Relaxed structures from a DFT study of these cases:
- Al on Ga's site near the interface of amorphous SiO2 on amorphous InGaZnO4
- Al on Ga's site with added H near the interface of amorphous SiO2 on amorphous InGaZnO4

They can include metastable forms and reference structures, such as a clean host or a free molecule. Learned potentials proposed many of the starting structures, and made any amorphous part.

A periodic cell (AlGa19In20O150Si35Zn20, charge -1, net moment 1 μB), relaxed in HSE06:
245
Lattice="11 0 0 0 11 0 0 0 26.3236" pbc="T T T"
Si 9.307 10.074 0.092
O 7.619 9.984 0.156
O 9.761 0.549 0.375
O 6.724 1.91 0.401
O 1.551 7.511 0.515
Zn 8.855 2.151 0.588
O 4.643 3.763 0.552
Zn 0.444 5.812 0.596
Ga 6.277 0.172 0.719
O 2.165 2.517 0.714
O 2.165 10.485 0.804
In 5.39 5.815 0.931
O 9.544 6.051 1.011
O 6.666 7.459 1.112
O 9.977 9.046 1.176
In 8.623 7.588 1.927
Ga 0.92 8.713 1.939
Zn 2.999 3.887 1.983
In 1.919 1.017 2.2
O 9.057 3.227 2.171
O 1.056 4.74 2.189
O 6.057 10.783 2.476
O 4.314 5.412 2.682
Zn 4.625 9.383 2.749
O 2.703 8.465 2.848
Ga 10.693 3.612 2.865
O 10.958 7.487 3.106
O 0.749 10.262 3.115
O 6.001 2.855 3.192
O 0.443 2.007 3.302
O 3.129 2.534 3.433
O 3.52 10.936 3.355
Zn 7.863 2.494 3.469
O 8.159 8.538 3.711
Ga 5.561 4.526 3.806
Zn 3.66 6.999 3.764
Zn 0.802 5.904 3.902
Zn 7.414 10.3 3.863
In 5.044 1.212 4.016
O 7.023 5.633 3.953
O 8.561 0.84 4.238
Ga 2.238 9.858 4.163
O 5.136 8.216 4.282
O 10.37 4.524 4.503
In 10.639 0.629 4.657
In 9.961 8.175 4.81
Zn 6.843 7.394 4.915
O 2.406 6.151 4.953
Ga 2.557 2.215 5.167
O 6.171 10.902 5.277
O 1.742 0.571 5.389
In 8.425 4.932 5.384
O 4.758 4.589 5.465
O 7.295 3.166 5.609
O 2.618 9.018 5.718
O 10.587 9.851 5.739
O 4.254 1.892 5.904
O 8.649 6.929 5.902
Zn 5.06 9.326 5.977
O 0.174 7.027 6.16
O 10.105 1.877 6.309
O 1.869 3.565 6.258
Ga 3.145 4.984 6.293
In 7.924 1.242 6.36
Zn 10.872 3.672 6.354
Ga 1.882 7.533 6.528
Ga 5.644 3.524 6.742
O 6.242 7.945 6.949
In 1.98 10.498 7.245
O 9.467 4.834 7.316
O 2.979 6.378 7.464
Al 9.996 6.631 7.456
O 8.191 10.503 7.463
Ga 4.492 0.98 7.638
O 6.122 1.833 7.613
Zn 10.053 9.804 7.615
O 4.245 10.158 7.562
O 6.58 4.912 7.691
O 3.991 3.894 7.907
Ga 7.554 8.827 7.884
O 2.735 1.266 8.179
O 9.235 8.076 8.222
O 1.599 8.642 8.199
Zn 10.356 1.666 8.336
Zn 5.685 6.627 8.382
O 8.477 2.234 8.451
Ga 2.387 3.028 8.459
O 0.308 10.992 8.462
Ga 7.964 4.035 8.598
O 0.554 3.283 8.731
O 0.287 6.222 8.737
Ga 6.796 1.486 9.4
In 2.258 6.966 9.399
O 4.343 7.636 9.502
Ga 10.761 4.726 9.613
O 6.845 9.101 9.583
O 5.018 0.712 9.688
In 4.744 9.618 9.686
Zn 4.82 4.097 9.818
O 6.612 3.302 9.937
O 8.932 4.867 9.952
Zn 0.926 9.649 9.982
O 3.112 3.019 10.257
O 6.283 6.123 10.442
O 3.469 5.567 10.573
O 7.654 0.722 10.839
O 2.856 10.117 10.758
In 8.337 9.693 10.872
O 10.302 10.329 10.865
In 3.165 1.117 10.999
O 1.378 7.992 11.099
Ga 7.922 5.832 11.22
O 0.517 4.98 11.294
Ga 4.766 6.737 11.305
O 9.769 2.483 11.452
Zn 2.347 4.283 11.514
O 8.98 7.255 11.679
In 7.743 2.668 11.793
Ga 10.593 0.878 11.851
O 1.29 1.569 11.995
O 4.744 8.473 12.076
In 0.12 6.899 12.34
O 5.735 2.496 12.369
Zn 10.573 3.828 12.597
O 7.604 4.63 12.587
In 2.692 8.907 12.716
O 7.562 9.48 12.788
O 3.621 1.135 13.076
O 4.565 5.699 13.076
O 9.942 0.031 13.427
O 2.19 6.854 13.392
O 2.45 4.168 13.453
Zn 8.506 7.906 13.517
Ga 5.756 9.193 13.523
Si 5.13 1.537 13.554
O 5.937 0.128 13.679
Zn 7.918 0.203 13.692
O 10.257 5.479 13.654
O 10.397 8.369 13.707
O 1.375 10.104 13.777
In 5.963 4.224 13.886
Si 3.118 5.617 13.891
In 1.918 2.06 13.991
O 8.239 2.086 14.006
O 10.873 2.683 14.147
Si 10.84 9.856 14.156
O 6.686 7.785 14.424
O 4.097 9.218 14.524
O 5.129 2.543 14.79
Si 9.481 2.531 14.968
Si 9.77 5.432 15.19
O 8.671 6.621 15.424
O 9.104 4.006 15.541
O 6.354 5.318 15.514
O 3.416 5.633 15.483
Si 7.027 6.731 15.624
O 10.36 10.002 15.716
O 2.119 1.993 15.966
O 0.044 5.669 16.139
Si 4.076 9.692 16.083
O 9.736 1.529 16.209
O 5.389 10.607 16.297
O 2.762 10.505 16.523
O 7.904 10.766 16.512
Si 9.511 10.995 16.657
Si 3.601 5.124 17.01
Si 2.485 0.992 17.137
O 4.397 3.745 17.075
O 6.681 7.389 17.056
O 4.252 8.459 17.096
Si 6.517 0.195 17.262
O 6.321 1.793 17.415
O 2.106 4.969 17.637
Si 0.585 5.509 17.634
Si 4.965 2.531 17.942
Si 5.286 7.497 17.87
O 3.796 1.419 18.007
O 4.468 6.117 17.958
O 1.291 0.92 18.224
O 9.95 10.75 18.183
O 0.549 6.996 18.282
O 10.611 4.536 18.492
O 6.457 10.548 18.745
Si 10.943 0.697 19.045
O 10.105 2.058 19.28
O 5.751 8.08 19.319
O 5.345 3.09 19.421
O 2.584 8.111 19.595
Si 1.144 7.382 19.717
Si 10.355 3.567 19.756
Si 5.865 9.603 19.901
O 4.336 9.95 20.326
O 0.29 0.024 20.462
O 3.121 4.006 20.463
O 0.16 8.394 20.502
O 1.343 6.028 20.559
O 0.657 3.52 20.698
Si 4.703 3.84 20.678
O 9.111 4.083 20.672
O 5.269 5.348 20.871
Si 3.325 8.816 20.856
Si 1.773 4.582 21.104
O 6.722 9.777 21.247
Si 0.61 9.717 21.335
O 4.044 7.645 21.724
O 2.179 9.569 21.71
O 4.971 2.991 22.022
Si 5.013 6.4 22.069
Si 8.819 3.962 22.259
O 6.469 6.962 22.422
O 7.543 3.022 22.523
O 1.909 4.75 22.695
O 10.83 9.807 22.722
O 8.895 8.038 22.821
Si 6.763 10.358 22.775
O 6.085 0.823 22.876
O 8.532 5.417 22.947
Si 6.117 2.421 22.999
O 10.149 3.434 23.001
O 8.345 10.601 23.078
Si 7.856 6.874 23.203
O 4.363 5.568 23.322
Si 9.432 9.462 23.406
O 6.116 9.349 23.826
Si 2.912 5.086 23.9
O 5.786 2.886 24.514
Si 10.559 3.473 24.573
O 2.367 6.379 24.719
O 0.73 2.392 24.817
O 2.958 3.723 24.782
O 7.597 6.907 24.807
O 9.681 9.395 24.988
O 2.975 0.951 25.083
O 2.831 9.112 25.07
O 10.883 4.964 25.16
O 9.133 3.201 25.328
Si 2.24 2.39 25.424
In 6.199 8.458 25.634
In 8.697 5.284 25.674
Si 2.753 7.608 25.711
Si 3.171 10.513 25.869
Si 5.949 3.224 26.089
O 4.304 7.302 26.185
O 6.865 4.567 26.305
O 4.777 10.349 26.298

A periodic cell (AlGa19HIn20O150Si35Zn20, charge +1), relaxed in r2SCAN:
246
Lattice="11 0 0 0 11 0 0 0 26.3236" pbc="T T T"
Si 9.367 10.13 0.073
O 4.779 10.262 0.082
O 7.68 9.971 0.226
O 9.815 0.592 0.439
O 6.741 1.877 0.411
Zn 0.514 5.747 0.497
O 1.595 7.455 0.538
Zn 8.843 2.164 0.594
O 4.679 3.745 0.592
Ga 6.303 0.144 0.748
O 2.16 2.5 0.711
O 2.136 10.416 0.828
O 9.614 5.998 0.897
In 5.465 5.771 0.96
O 10.124 9.076 1.084
O 6.706 7.446 1.178
In 8.781 7.604 1.737
Ga 0.94 8.757 1.875
Zn 2.967 3.877 1.956
In 1.871 1.019 2.194
O 9.024 3.247 2.167
O 1.038 4.733 2.177
O 6.009 10.754 2.501
Zn 4.516 9.401 2.645
O 4.234 5.41 2.664
O 2.669 8.471 2.849
Ga 10.653 3.633 2.862
O 10.892 7.518 3.087
O 0.714 10.29 3.12
O 5.946 2.764 3.172
O 0.441 2.055 3.35
O 8.185 8.627 3.444
O 3.468 10.933 3.368
O 3.117 2.553 3.451
Zn 7.821 2.551 3.456
Ga 5.436 4.42 3.749
O 6.97 5.449 3.66
Zn 3.566 6.974 3.741
Zn 0.747 5.93 3.815
Zn 7.436 10.342 3.812
In 5.023 1.147 4.048
Zn 6.77 7.338 4.072
O 8.524 0.894 4.231
O 5.076 8.21 4.235
Ga 2.181 9.866 4.186
O 10.285 4.584 4.486
In 10.608 0.631 4.642
In 9.801 8.142 4.793
O 2.304 6.144 4.949
Ga 2.523 2.191 5.168
O 6.22 10.846 5.3
O 1.705 0.54 5.424
O 4.731 4.603 5.443
In 8.3 5 5.356
O 7.25 3.195 5.589
O 8.139 7.049 5.584
O 2.543 8.975 5.714
O 10.384 9.849 5.694
O 4.23 1.857 5.92
Zn 5.129 9.278 5.946
O 0.006 7.028 6.189
O 10.085 1.9 6.298
O 1.829 3.54 6.283
Zn 10.806 3.714 6.302
Ga 3.11 4.973 6.284
In 7.924 1.261 6.362
Ga 1.775 7.491 6.493
H 7.048 7.461 6.494
Ga 5.61 3.526 6.743
O 6.362 7.929 7.121
O 9.409 4.939 7.25
In 2.042 10.452 7.282
O 2.897 6.366 7.44
O 4.301 10.091 7.535
O 6.139 1.841 7.601
Zn 10.077 9.796 7.6
O 8.194 10.588 7.628
Ga 4.535 0.925 7.666
O 6.574 4.939 7.674
Al 10.118 6.582 7.667
O 3.987 3.902 7.885
Ga 7.599 8.936 8.111
O 2.772 1.232 8.223
O 9.227 8.038 8.159
O 1.51 8.595 8.188
Zn 10.355 1.647 8.318
O 8.501 2.282 8.448
Ga 2.376 3.011 8.414
O 0.322 10.987 8.43
Zn 5.722 6.542 8.543
Ga 7.95 4.068 8.619
O 0.539 3.241 8.741
O 0.355 6.123 8.841
Ga 6.854 1.482 9.396
In 2.302 6.966 9.413
O 4.369 7.629 9.48
O 5.066 0.687 9.665
Ga 10.78 4.616 9.733
O 6.884 9.075 9.776
In 4.781 9.598 9.825
O 6.616 3.312 9.925
Zn 4.813 4.053 9.854
O 8.947 4.952 9.923
Zn 0.913 9.649 9.989
O 3.103 3.038 10.223
O 6.302 6.132 10.492
O 3.505 5.554 10.589
O 2.842 10.12 10.731
O 7.682 0.732 10.86
O 10.327 10.381 10.852
In 3.119 1.13 10.951
O 1.394 8.01 11.094
In 8.386 9.71 11.077
Ga 7.952 5.858 11.271
O 9.767 2.574 11.42
O 0.549 4.975 11.364
Ga 4.779 6.712 11.386
Zn 2.377 4.263 11.546
O 8.977 7.322 11.706
Ga 10.573 0.948 11.836
In 7.732 2.652 11.848
O 1.27 1.645 11.956
O 4.764 8.514 12.041
O 5.695 2.523 12.348
In 0.153 6.924 12.37
O 7.62 4.639 12.611
Zn 10.569 3.862 12.658
In 2.691 8.954 12.746
O 3.591 1.105 13.025
O 7.607 9.494 12.979
O 4.572 5.718 13.099
O 9.903 0.082 13.397
O 2.199 6.876 13.396
Si 5.088 1.535 13.521
O 2.454 4.174 13.472
O 5.911 0.136 13.645
Zn 8.533 7.876 13.616
Ga 5.752 9.191 13.559
O 10.232 5.53 13.663
O 10.433 8.424 13.7
O 1.368 10.225 13.738
Zn 7.88 0.215 13.935
In 5.958 4.206 13.924
Si 3.113 5.626 13.915
In 1.901 2.024 13.991
O 8.203 2.123 14.048
Si 10.835 9.931 14.134
O 10.85 2.689 14.157
O 6.588 7.69 14.375
O 4.064 9.209 14.513
O 5.068 2.52 14.777
Si 9.462 2.576 15.001
Si 9.758 5.483 15.209
O 8.638 6.674 15.408
O 3.425 5.649 15.499
O 9.093 4.056 15.555
O 6.375 5.261 15.571
Si 6.974 6.714 15.625
O 10.378 10.071 15.7
O 2.109 2.03 15.966
O 0.036 5.724 16.144
Si 4.039 9.684 16.085
O 9.717 1.581 16.243
O 5.384 10.566 16.266
O 7.894 10.793 16.405
O 2.734 10.525 16.491
Si 9.505 0.034 16.655
Si 3.586 5.107 17.026
O 6.625 7.415 17.031
Si 2.459 1.009 17.133
O 4.391 3.731 17.067
O 4.191 8.453 17.105
Si 6.508 0.177 17.229
O 6.301 1.772 17.385
O 2.085 4.937 17.632
Si 0.579 5.523 17.643
Si 4.955 2.517 17.941
Si 5.241 7.497 17.878
O 3.778 1.407 18.009
O 4.447 6.102 17.978
O 1.241 0.936 18.192
O 9.892 10.775 18.19
O 0.583 7.007 18.293
O 10.579 4.562 18.488
O 6.498 10.51 18.704
Si 10.906 0.723 19.046
O 10.065 2.085 19.291
O 5.733 8.068 19.321
O 5.358 3.078 19.415
O 2.625 8.1 19.611
Si 1.173 7.389 19.732
Si 10.338 3.595 19.761
Si 5.88 9.596 19.885
O 4.356 9.973 20.308
O 3.126 4.013 20.418
O 0.285 0.05 20.454
O 0.186 8.416 20.495
O 1.351 6.04 20.595
O 0.656 3.53 20.681
Si 4.707 3.848 20.66
O 9.111 4.139 20.699
O 5.271 5.36 20.86
Si 3.355 8.835 20.863
Si 1.786 4.577 21.094
O 6.727 9.748 21.245
Si 0.633 9.744 21.321
O 2.205 9.602 21.702
O 4.082 7.676 21.757
O 4.954 3.012 22.024
Si 5.034 6.405 22.07
Si 8.828 3.96 22.28
O 6.506 6.943 22.427
O 7.531 3.047 22.539
O 1.951 4.696 22.693
O 10.853 9.831 22.712
O 6.073 0.822 22.842
O 8.92 8.043 22.838
Si 6.766 10.361 22.762
Si 6.102 2.42 22.986
O 10.163 3.381 22.98
O 8.351 10.623 23.039
O 8.57 5.401 23.066
Si 7.877 6.889 23.231
O 4.399 5.561 23.333
Si 9.446 9.495 23.373
Si 2.957 5.033 23.896
O 6.14 9.373 23.86
O 5.771 2.846 24.521
Si 10.606 3.383 24.543
O 0.777 2.295 24.779
O 3.007 3.664 24.784
O 2.405 6.303 24.76
O 7.609 6.936 24.844
O 9.69 9.471 24.96
O 3.031 0.893 25.141
O 10.961 4.872 25.122
O 2.869 9.052 25.093
O 9.171 3.128 25.303
Si 2.274 2.339 25.414
In 8.733 5.221 25.559
Si 2.799 7.542 25.731
In 6.216 8.44 25.655
Si 3.182 10.446 25.905
Si 5.963 3.193 26.085
O 4.354 7.263 26.224
O 6.908 4.527 26.282

A periodic cell (AlGa19HIn20O150Si35Zn20, charge +1), relaxed in r2SCAN:
246
Lattice="11 0 0 0 11 0 0 0 26.3236" pbc="T T T"
Si 9.362 10.059 0.113
O 4.795 10.268 0.059
O 7.67 9.943 0.186
O 6.77 1.868 0.428
O 9.814 0.523 0.483
O 1.583 7.451 0.518
Zn 8.896 2.126 0.557
O 4.692 3.715 0.591
Zn 0.483 5.759 0.559
Ga 6.324 0.125 0.735
O 2.199 2.459 0.724
O 2.149 10.385 0.806
In 5.445 5.778 0.925
O 9.575 6 0.967
O 6.645 7.477 1.168
O 10.046 9.006 1.174
In 8.652 7.554 1.851
Ga 0.959 8.684 1.896
Zn 3.054 3.83 1.95
In 1.948 0.948 2.189
O 9.122 3.204 2.158
O 1.122 4.695 2.166
O 6.101 10.739 2.502
O 4.342 5.368 2.681
Zn 4.67 9.316 2.7
Ga 10.78 3.548 2.831
O 2.78 8.406 2.832
O 0.018 7.434 3.09
O 0.788 10.198 3.137
O 6.068 2.772 3.218
O 0.511 1.955 3.328
Zn 7.913 2.352 3.329
O 3.553 10.877 3.334
O 3.2 2.507 3.449
O 8.207 8.503 3.655
Ga 5.591 4.457 3.765
O 7.081 5.542 3.807
Zn 3.709 6.945 3.764
Zn 0.881 5.865 3.854
Zn 7.444 10.237 3.886
In 5.071 1.133 4.016
O 8.59 0.793 4.238
Ga 2.292 9.779 4.153
O 5.194 8.164 4.291
O 10.49 4.445 4.49
In 10.689 0.566 4.67
Zn 6.89 7.323 4.764
In 9.98 8.106 4.782
O 2.444 6.114 4.961
Ga 2.592 2.188 5.168
In 8.534 4.812 5.18
O 6.204 10.834 5.303
O 1.8 0.534 5.407
O 4.838 4.61 5.451
O 7.297 3.164 5.702
O 2.674 8.952 5.714
O 10.603 9.78 5.741
O 8.575 6.813 5.793
O 4.316 1.888 5.923
Zn 5.083 9.248 6.015
O 0.158 6.936 6.131
O 10.133 1.833 6.31
O 1.931 3.538 6.305
Ga 3.221 4.985 6.307
In 7.958 1.199 6.368
Zn 10.914 3.619 6.421
Ga 1.873 7.479 6.516
Ga 5.581 3.357 6.655
O 6.237 7.882 7.031
H 6.972 5.628 7.053
O 9.418 4.778 7.258
In 2.032 10.44 7.256
O 3.015 6.369 7.485
Al 10.007 6.545 7.454
O 8.248 10.46 7.479
O 6.16 1.757 7.627
Zn 10.11 9.703 7.632
O 4.264 10.103 7.602
Ga 4.52 0.916 7.721
O 6.6 5.018 7.713
O 4.08 3.873 7.879
Ga 7.555 8.817 7.922
O 1.512 8.583 8.138
O 2.749 1.252 8.181
O 9.218 7.99 8.162
Zn 10.37 1.593 8.351
Ga 2.399 3.03 8.389
O 8.517 2.198 8.468
O 0.337 10.949 8.455
Ga 8.037 4 8.584
Zn 5.569 6.821 8.552
O 0.538 3.257 8.689
O 0.293 6.134 8.704
Ga 6.817 1.494 9.426
In 2.192 6.965 9.412
O 4.212 7.722 9.597
O 6.845 9.092 9.627
O 5.01 0.743 9.717
Ga 10.762 4.673 9.655
O 6.618 3.352 9.848
Zn 4.808 4.12 9.849
O 8.923 4.947 9.911
In 4.759 9.658 9.862
Zn 0.897 9.7 10.017
O 3.081 3.068 10.2
O 6.205 6.166 10.425
O 3.449 5.57 10.569
O 2.795 10.165 10.773
O 10.269 10.406 10.844
O 7.634 0.738 10.879
In 3.079 1.175 10.972
In 8.331 9.68 10.967
O 1.325 8.04 11.077
Ga 7.879 5.897 11.186
O 0.511 5.017 11.305
O 9.73 2.589 11.405
Ga 4.697 6.761 11.372
Zn 2.332 4.283 11.523
O 8.908 7.351 11.655
Ga 10.527 0.964 11.831
In 7.704 2.703 11.829
O 1.224 1.678 11.957
O 4.741 8.562 12.056
O 5.662 2.56 12.306
In 0.094 6.953 12.35
Zn 10.551 3.889 12.615
O 7.553 4.7 12.552
In 2.659 8.987 12.749
O 7.551 9.528 12.888
O 3.558 1.165 13.038
O 4.523 5.766 13.08
O 9.875 0.117 13.403
O 2.152 6.913 13.382
Si 5.066 1.592 13.505
O 2.404 4.212 13.451
O 5.883 0.189 13.641
O 10.203 5.549 13.643
Zn 8.473 7.922 13.569
Ga 5.722 9.246 13.558
O 10.37 8.452 13.672
O 1.325 10.237 13.737
Zn 7.86 0.256 13.805
In 5.928 4.274 13.896
Si 3.066 5.662 13.901
In 1.858 2.067 13.996
O 8.172 2.164 14.008
O 10.815 2.732 14.139
Si 10.792 9.948 14.129
O 6.585 7.77 14.39
O 4.033 9.249 14.515
O 5.061 2.59 14.749
Si 9.425 2.603 14.977
Si 9.73 5.507 15.194
O 8.62 6.704 15.397
O 9.053 4.083 15.534
O 6.338 5.325 15.545
O 3.39 5.668 15.483
Si 6.962 6.767 15.625
O 10.342 10.081 15.693
O 2.087 2.066 15.968
O 0.008 5.737 16.137
Si 4.013 9.72 16.089
O 9.677 1.597 16.212
O 5.356 10.602 16.265
O 7.867 10.798 16.43
O 2.707 10.559 16.498
Si 9.472 0.052 16.645
Si 3.567 5.13 17.012
O 6.61 7.448 17.04
Si 2.439 1.045 17.137
O 4.387 3.763 17.06
O 4.172 8.487 17.106
Si 6.485 0.199 17.233
O 6.287 1.797 17.375
O 2.067 4.944 17.616
Si 0.561 5.53 17.634
Si 4.947 2.546 17.935
Si 5.219 7.527 17.878
O 3.761 1.444 18.006
O 4.42 6.134 17.962
O 1.226 0.976 18.202
O 9.884 10.797 18.174
O 0.579 7.009 18.298
O 10.566 4.566 18.481
O 6.455 10.541 18.713
Si 10.89 0.735 19.046
O 10.041 2.09 19.302
O 5.708 8.091 19.325
O 5.362 3.098 19.409
O 2.618 8.116 19.622
Si 1.173 7.388 19.738
Si 10.329 3.602 19.758
Si 5.867 9.616 19.898
O 0.267 0.039 20.445
O 3.129 3.992 20.429
O 4.35 9.987 20.351
O 0.177 8.402 20.508
O 1.37 6.036 20.593
O 0.655 3.529 20.666
Si 4.712 3.854 20.663
O 9.117 4.155 20.709
O 5.254 5.374 20.854
Si 3.342 8.844 20.884
Si 1.788 4.568 21.091
O 6.745 9.764 21.241
Si 0.613 9.74 21.325
O 2.183 9.605 21.716
O 4.067 7.68 21.772
O 4.987 3.023 22.026
Si 5.023 6.41 22.073
Si 8.841 3.962 22.289
O 6.501 6.938 22.428
O 7.564 3.021 22.543
O 1.944 4.673 22.694
O 10.828 9.835 22.713
O 6.079 0.82 22.848
Si 6.757 10.351 22.771
O 8.918 8.027 22.866
Si 6.126 2.416 22.989
O 10.189 3.408 22.99
O 8.558 5.391 23.081
O 8.331 10.591 23.119
Si 7.865 6.875 23.242
O 4.392 5.555 23.332
Si 9.448 9.472 23.416
O 6.084 9.354 23.831
Si 2.949 5.026 23.892
O 5.805 2.845 24.528
Si 10.61 3.406 24.558
O 2.379 6.304 24.731
O 0.775 2.317 24.812
O 3.009 3.665 24.795
O 7.585 6.92 24.853
O 9.74 9.422 24.998
O 3.028 0.884 25.121
O 2.876 9.045 25.069
O 10.94 4.893 25.164
O 9.168 3.134 25.3
Si 2.285 2.332 25.422
In 8.737 5.238 25.595
In 6.19 8.442 25.631
Si 2.782 7.536 25.703
Si 3.193 10.436 25.886
Si 5.989 3.18 26.095
O 4.335 7.24 26.185
O 6.918 4.522 26.317

A periodic cell (AlGa19HIn20O150Si35Zn20, net moment 1 μB), relaxed in r2SCAN:
246
Lattice="11 0 0 0 11 0 0 0 26.3236" pbc="T T T"
Si 9.353 10.121 0.077
O 7.668 9.954 0.246
O 4.751 10.266 0.162
O 9.791 0.589 0.415
O 6.751 1.866 0.38
Zn 0.558 5.733 0.487
O 1.615 7.458 0.518
Zn 8.845 2.169 0.624
O 4.673 3.71 0.56
O 2.148 2.52 0.71
Ga 6.306 0.152 0.78
O 2.085 10.425 0.819
In 5.437 5.729 0.927
O 9.66 5.967 0.891
O 10.137 9.084 1.083
O 6.731 7.386 1.32
In 8.909 7.562 1.823
Ga 0.971 8.802 1.85
Zn 2.941 3.897 1.992
In 1.858 1.049 2.207
O 8.985 3.281 2.172
O 1.036 4.75 2.186
O 6.047 10.763 2.531
Zn 4.488 9.444 2.589
O 4.244 5.407 2.662
O 2.644 8.497 2.826
Ga 10.624 3.665 2.861
O 10.891 7.526 3.068
O 0.703 10.302 3.139
O 5.939 2.781 3.153
O 0.391 2.068 3.305
O 3.467 10.969 3.334
Zn 7.816 2.534 3.483
O 3.092 2.57 3.455
O 8.186 8.555 3.543
Zn 6.59 7.367 3.555
Zn 3.546 7 3.723
Ga 5.447 4.431 3.768
O 6.972 5.503 3.79
Zn 0.744 5.936 3.848
Zn 7.449 10.307 3.862
In 5.047 1.145 4.061
O 8.536 0.875 4.227
O 5.034 8.262 4.163
Ga 2.197 9.896 4.181
O 10.276 4.608 4.489
In 10.617 0.667 4.656
In 9.891 8.22 4.801
O 2.321 6.157 4.943
Ga 2.546 2.218 5.185
O 6.234 10.85 5.325
O 1.717 0.57 5.41
O 4.722 4.585 5.448
In 8.287 4.968 5.404
O 7.242 3.155 5.563
O 2.53 9 5.706
O 10.371 9.915 5.762
O 4.247 1.866 5.922
O 8.47 6.998 5.892
Zn 5.222 9.219 5.982
O 0.052 7.063 6.173
H 7.585 7.344 6.232
O 10.089 1.927 6.303
O 1.84 3.563 6.289
Zn 10.828 3.733 6.313
Ga 3.116 4.994 6.285
In 7.928 1.241 6.371
Ga 1.8 7.522 6.517
Ga 5.608 3.515 6.746
O 6.359 7.951 7.069
O 9.443 4.9 7.279
In 2.036 10.479 7.274
O 2.918 6.384 7.444
O 4.285 10.099 7.532
O 6.144 1.841 7.607
O 6.61 4.925 7.632
Al 10.039 6.635 7.587
Ga 4.543 0.924 7.669
Zn 10.041 9.843 7.677
O 8.153 10.616 7.702
O 4.002 3.921 7.9
Ga 7.55 8.918 8.073
O 2.782 1.255 8.219
O 9.233 8.096 8.246
O 1.543 8.626 8.201
Zn 10.376 1.687 8.322
O 0.336 0.022 8.449
Ga 2.398 3.031 8.438
Zn 5.734 6.613 8.435
O 8.512 2.273 8.458
Ga 7.953 4.054 8.618
O 0.564 3.274 8.755
O 0.309 6.189 8.789
Ga 6.876 1.451 9.387
In 2.276 6.967 9.411
O 4.353 7.62 9.489
O 5.072 0.686 9.669
Ga 10.771 4.683 9.676
Zn 4.836 4.094 9.846
O 6.854 9.052 9.766
In 4.765 9.597 9.77
O 6.623 3.294 9.921
O 8.935 4.935 9.936
Zn 0.928 9.657 9.981
O 3.133 3.041 10.242
O 6.272 6.091 10.443
O 3.465 5.563 10.589
O 2.846 10.121 10.738
O 7.687 0.717 10.877
O 10.33 10.355 10.856
In 3.145 1.129 10.952
In 8.384 9.671 11.013
O 1.384 8.014 11.1
Ga 7.922 5.86 11.244
O 0.532 4.99 11.332
Ga 4.763 6.727 11.332
O 9.764 2.551 11.426
Zn 2.355 4.261 11.532
O 8.958 7.313 11.696
Ga 10.574 0.929 11.82
In 7.727 2.67 11.815
O 1.274 1.628 11.951
O 4.755 8.501 12.051
O 5.699 2.515 12.356
In 0.137 6.921 12.358
Zn 10.569 3.854 12.627
O 7.601 4.65 12.601
In 2.689 8.946 12.732
O 7.593 9.489 12.926
O 3.593 1.104 13.038
O 4.559 5.718 13.084
O 9.918 0.079 13.4
O 2.181 6.875 13.402
Si 5.091 1.534 13.533
O 2.439 4.173 13.465
Ga 5.749 9.192 13.543
Zn 8.517 7.883 13.594
O 5.912 0.134 13.666
O 10.227 5.515 13.653
O 10.415 8.414 13.701
Zn 7.892 0.228 13.798
O 1.369 10.199 13.755
In 5.942 4.214 13.901
Si 3.105 5.626 13.899
In 1.894 2.025 13.978
O 8.204 2.12 14.029
Si 10.832 9.916 14.137
O 10.85 2.697 14.154
O 6.604 7.712 14.389
O 4.067 9.213 14.519
O 5.071 2.526 14.783
Si 9.458 2.564 14.986
Si 9.751 5.466 15.196
O 8.638 6.658 15.412
O 3.415 5.645 15.489
O 9.085 4.042 15.551
O 6.36 5.268 15.556
Si 6.978 6.713 15.621
O 10.37 10.055 15.703
O 2.11 2.02 15.958
O 0.031 5.704 16.135
Si 4.04 9.681 16.087
O 9.707 1.566 16.231
O 5.379 10.564 16.296
O 2.733 10.517 16.51
O 7.894 10.765 16.466
Si 9.5 0.021 16.657
Si 3.583 5.106 17.012
O 6.628 7.402 17.038
Si 2.463 1.009 17.13
O 4.387 3.73 17.058
O 4.188 8.442 17.102
Si 6.509 0.17 17.253
O 6.308 1.769 17.393
O 2.083 4.935 17.629
Si 0.574 5.511 17.631
Si 4.959 2.519 17.929
Si 5.239 7.488 17.872
O 3.781 1.412 18.007
O 4.442 6.095 17.975
O 1.253 0.957 18.203
O 9.918 10.771 18.189
O 0.57 6.998 18.281
O 10.582 4.552 18.488
O 6.477 10.522 18.741
Si 10.917 0.724 19.048
O 10.064 2.078 19.303
O 5.721 8.062 19.319
O 5.359 3.091 19.401
O 2.609 8.083 19.611
Si 1.151 7.384 19.721
Si 10.344 3.59 19.764
Si 5.861 9.584 19.899
O 4.335 9.957 20.319
O 3.138 4.058 20.414
O 0.299 0.051 20.458
O 0.166 8.419 20.476
Si 4.716 3.858 20.649
O 1.313 6.04 20.595
O 0.672 3.52 20.674
O 9.123 4.144 20.706
O 5.31 5.357 20.863
Si 3.34 8.811 20.866
Si 1.784 4.586 21.089
Si 0.622 9.734 21.319
O 6.697 9.705 21.269
O 2.188 9.568 21.712
O 4.072 7.651 21.753
O 4.952 2.998 22
Si 5.04 6.394 22.075
Si 8.825 3.952 22.284
O 7.53 3.029 22.519
O 6.496 6.948 22.464
O 1.945 4.703 22.687
O 10.839 9.817 22.708
O 6.065 0.806 22.816
Si 6.753 10.341 22.778
O 8.915 8.024 22.851
Si 6.098 2.403 22.964
O 10.16 3.371 22.981
O 8.342 10.609 23.026
O 8.551 5.386 23.079
O 4.403 5.532 23.32
Si 7.869 6.878 23.263
Si 9.434 9.482 23.376
Si 2.955 5.029 23.889
O 6.147 9.381 23.91
O 5.763 2.825 24.494
Si 10.618 3.371 24.542
O 2.427 6.318 24.738
O 0.789 2.279 24.762
O 3.002 3.664 24.773
O 7.617 6.93 24.879
O 9.67 9.46 24.962
O 10.99 4.858 25.107
O 2.886 9.066 25.096
O 3.044 0.899 25.159
O 9.192 3.117 25.314
Si 2.277 2.343 25.421
In 8.747 5.201 25.581
Si 2.819 7.55 25.719
In 6.248 8.43 25.718
Si 3.171 10.453 25.928
Si 5.961 3.172 26.059
O 6.9 4.513 26.239
O 4.381 7.268 26.206
